Relaxed surfaces of KI (Fm-3m)

Miller indices refer to the conventional cell with roughly a = 7.1 Å. A slab's termination, or an adsorbate's site, needn't be the most stable one. Unless it was free, the lattice is the bulk crystal's, which may come from another functional.

A (100) slab (4 I and 4 K atoms), relaxed in r2SCAN:
8
Lattice="5.0151 0 0 0 5.0151 0 0 0 26.1987" pbc="T T F"
I 2.508 2.508 7.736
K 0 0 7.843
I 0 0 11.349
K 2.508 2.508 11.286
I 2.508 2.508 14.85
K 0 0 14.912
K 2.508 2.508 18.356
I 0 0 18.462

A (110) slab (12 I and 12 K atoms), relaxed in r2SCAN:
24
Lattice="7.0925 0 0 0 10.0303 0 0 0 30.6054" pbc="T T F"
I 3.546 0 7.793
K 0 0 7.949
K 3.546 2.376 10.331
I 0 2.489 10.305
I 0 7.541 10.305
K 3.546 7.655 10.331
K 0 5.015 12.734
I 3.546 5.015 12.696
K 0 0 12.826
I 3.546 0 12.881
I 0 2.553 15.303
K 3.546 2.57 15.303
I 0 7.478 15.303
K 3.546 7.46 15.303
I 3.546 0 17.725
K 0 0 17.779
K 0 5.015 17.871
I 3.546 5.015 17.909
K 3.546 2.376 20.275
I 0 2.489 20.301
I 0 7.541 20.301
K 3.546 7.655 20.275
K 0 0 22.657
I 3.546 0 22.813

A (210) slab (10 I and 10 K atoms), relaxed in r2SCAN:
20
Lattice="7.0925 0 0 -3.5462 7.9296 0 0 0 29.8333" pbc="T T F"
I 3.546 0.103 7.746
K 0 0.163 7.869
I 0 3.188 9.434
K 3.546 3.085 9.478
I 3.546 6.336 10.876
K 0 6.374 10.857
K 0 1.575 12.574
I 3.546 1.554 12.598
I 0 4.783 14.087
K 3.546 4.781 14.085
K 0 7.907 15.748
I 3.546 7.905 15.747
I 3.546 3.204 17.236
K 0 3.182 17.259
K 3.546 6.314 18.976
I 0 6.352 18.957
I 0 1.57 20.399
K 3.546 1.672 20.356
K 0 4.595 21.965
I 3.546 4.655 22.087

A (311) slab (14 I and 14 K atoms), relaxed in r2SCAN:
28
Lattice="8.6865 0 0 2.8955 9.6032 0 0 0 30.5292" pbc="T T F"
I 8.974 5.24 7.817
K 1.6 2.362 8.945
K 3.07 6.74 8.932
I 5.683 8.823 9.897
I 4.482 3.835 10.015
K 7.311 5.713 10.801
K 5.685 0.832 11.135
I 8.654 2.583 12.034
I 10.16 7.45 12.021
K 2.915 4.36 13.097
K 4.335 9.167 13.163
I 5.829 6.112 14.139
I 4.316 1.308 14.271
K 7.239 3.056 15.265
K 8.686 7.857 15.265
I 1.475 4.803 16.258
I 8.649 -0.001 16.39
K 2.876 1.751 17.432
K 4.351 6.547 17.366
I 5.824 3.528 18.495
I 7.213 8.264 18.508
K 8.793 5.279 19.394
K 7.167 0.398 19.729
I 1.309 2.276 20.514
I 3.003 6.891 20.632
K 4.191 3.75 21.584
K 5.616 8.974 21.597
I 5.503 0.871 22.712
